Relaxed structures from a DFT study of SiF adsorbed on Si-terminated C49-TiSi2(021) (axes a < c < b)

They can include metastable forms and reference structures, such as a clean host or a free molecule. Learned potentials proposed many of the starting structures, and made any amorphous part.

A slab (FSi61Ti30), relaxed in rev-vdW-DF2 with the first 50 atoms held:
92
Lattice="11.7086 0 0 -1.6479 11.592 0 0 0 25" pbc="T T F"
Si 1.822 2.099 6
Si 10.859 4.418 6
Si 8.188 6.736 6
Si 5.517 9.055 6
Si 2.845 11.373 6
Si 8.806 2.053 6.371
Si 6.135 4.371 6.371
Si 3.464 6.689 6.371
Si 0.793 9.008 6.371
Si 9.83 11.326 6.371
Ti 7.108 0.096 7.026
Ti 4.437 2.414 7.026
Ti 1.766 4.732 7.026
Ti -0.906 7.051 7.026
Ti 8.132 9.369 7.026
Ti 11.299 2.226 7.299
Ti 8.627 4.544 7.299
Ti 5.956 6.863 7.299
Ti 3.285 9.181 7.299
Ti 0.614 11.499 7.299
Si 9.6 0.269 7.954
Si 6.929 2.587 7.954
Si 4.258 4.906 7.954
Si 1.586 7.224 7.954
Si -1.085 9.543 7.954
Si 4.876 0.222 8.325
Si 2.205 2.541 8.325
Si -0.466 4.859 8.325
Si 8.571 7.177 8.325
Si 5.9 9.496 8.325
Si 0.732 0.844 9.162
Si 9.77 3.162 9.162
Si 7.098 5.481 9.162
Si 4.427 7.799 9.162
Si 1.756 10.117 9.162
Si 7.717 0.797 9.533
Si 5.045 3.115 9.533
Si 2.374 5.434 9.533
Si -0.297 7.752 9.533
Si 8.74 10.07 9.533
Ti 3.347 1.158 10.188
Ti 0.676 3.477 10.188
Ti 9.713 5.795 10.188
Ti 7.042 8.114 10.188
Ti 4.371 10.432 10.188
Ti 10.209 0.97 10.46
Ti 7.538 3.289 10.46
Ti 4.866 5.607 10.46
Ti 2.195 7.926 10.46
Ti -0.476 10.244 10.46
Si 5.84 1.332 11.133
Si 3.171 3.651 11.134
Si 0.522 5.966 11.105
Si 9.528 8.312 11.105
Si 6.863 10.608 11.134
Si 1.141 1.319 11.519
Si 10.164 3.604 11.497
Si 7.48 5.933 11.497
Si 4.84 8.27 11.519
Si 2.171 10.595 11.523
Si 8.704 1.929 12.329
Si 6.027 4.252 12.329
Si 3.373 6.582 12.332
Si 0.7 8.901 12.337
Si 9.736 11.221 12.332
Si 10.291 6.462 12.63
Si 3.917 1.815 12.806
Si 1.273 4.147 12.834
Si 7.621 8.799 12.834
Si 4.941 11.089 12.806
Ti 8.582 4.492 13.328
Ti 11.252 2.17 13.383
Ti 5.907 6.809 13.383
Ti 3.232 9.113 13.357
Ti 0.553 11.438 13.357
Ti 1.103 6.686 13.547
Ti 10.159 8.988 13.547
Ti 6.456 2.042 13.608
Ti 3.781 4.36 13.611
Ti 7.48 11.312 13.611
Si -0.648 4.768 14.278
Si 8.506 6.984 14.278
Si 4.796 0.13 14.368
Si 2.124 2.439 14.371
Si 5.81 9.401 14.371
Si 8.872 2.135 14.651
Si 6.208 4.448 14.651
Si 3.531 6.762 14.653
Si 0.9 9.132 14.69
Si 9.892 11.402 14.653
Si -0.932 7.02 15.278
F -0.839 7.126 16.891

A slab (FSi61Ti30), relaxed in rev-vdW-DF2 with the first 50 atoms held:
92
Lattice="11.7086 0 0 -1.6479 11.592 0 0 0 25" pbc="T T F"
Si 1.822 2.099 6
Si 10.859 4.418 6
Si 8.188 6.736 6
Si 5.517 9.055 6
Si 2.845 11.373 6
Si 8.806 2.053 6.371
Si 6.135 4.371 6.371
Si 3.464 6.689 6.371
Si 0.793 9.008 6.371
Si 9.83 11.326 6.371
Ti 7.108 0.096 7.026
Ti 4.437 2.414 7.026
Ti 1.766 4.732 7.026
Ti -0.906 7.051 7.026
Ti 8.132 9.369 7.026
Ti 11.299 2.226 7.299
Ti 8.627 4.544 7.299
Ti 5.956 6.863 7.299
Ti 3.285 9.181 7.299
Ti 0.614 11.499 7.299
Si 9.6 0.269 7.954
Si 6.929 2.587 7.954
Si 4.258 4.906 7.954
Si 1.586 7.224 7.954
Si -1.085 9.543 7.954
Si 4.876 0.222 8.325
Si 2.205 2.541 8.325
Si -0.466 4.859 8.325
Si 8.571 7.177 8.325
Si 5.9 9.496 8.325
Si 0.732 0.844 9.162
Si 9.77 3.162 9.162
Si 7.098 5.481 9.162
Si 4.427 7.799 9.162
Si 1.756 10.117 9.162
Si 7.717 0.797 9.533
Si 5.045 3.115 9.533
Si 2.374 5.434 9.533
Si -0.297 7.752 9.533
Si 8.74 10.07 9.533
Ti 3.347 1.158 10.188
Ti 0.676 3.477 10.188
Ti 9.713 5.795 10.188
Ti 7.042 8.114 10.188
Ti 4.371 10.432 10.188
Ti 10.209 0.97 10.46
Ti 7.538 3.289 10.46
Ti 4.866 5.607 10.46
Ti 2.195 7.926 10.46
Ti -0.476 10.244 10.46
Si 5.862 1.332 11.117
Si 3.171 3.655 11.144
Si 0.503 5.975 11.13
Si 9.535 8.288 11.125
Si 6.864 10.606 11.127
Si 1.132 1.311 11.517
Si 10.182 3.642 11.508
Si 7.524 5.966 11.517
Si 4.847 8.287 11.516
Si 2.168 10.603 11.519
Si 8.716 1.944 12.32
Si 6.061 4.269 12.32
Si 3.373 6.598 12.317
Si 0.703 8.913 12.326
Si 9.747 11.242 12.395
Si 3.992 1.798 12.756
Si 1.248 4.168 12.797
Si 10.294 6.457 12.788
Si 7.623 8.775 12.787
Si 4.945 11.092 12.799
Ti 8.592 4.483 13.341
Ti 5.916 6.815 13.333
Ti 3.233 9.133 13.342
Ti 11.229 2.212 13.365
Ti 0.583 11.467 13.378
Ti 6.478 2.043 13.611
Ti 3.831 4.411 13.586
Ti 1.114 6.695 13.619
Ti 10.15 8.97 13.571
Ti 7.465 11.303 13.573
Si 2.297 2.512 14.301
Si 8.492 7.07 14.341
Si 5.818 9.393 14.342
Si 4.826 0.117 14.363
Si -0.566 4.788 14.354
Si 8.9 2.107 14.641
Si 6.235 4.465 14.635
Si 3.547 6.799 14.63
Si 0.845 9.107 14.647
Si 9.856 11.262 14.765
Si 0.718 1.586 15.609
F 0.735 1.789 17.211
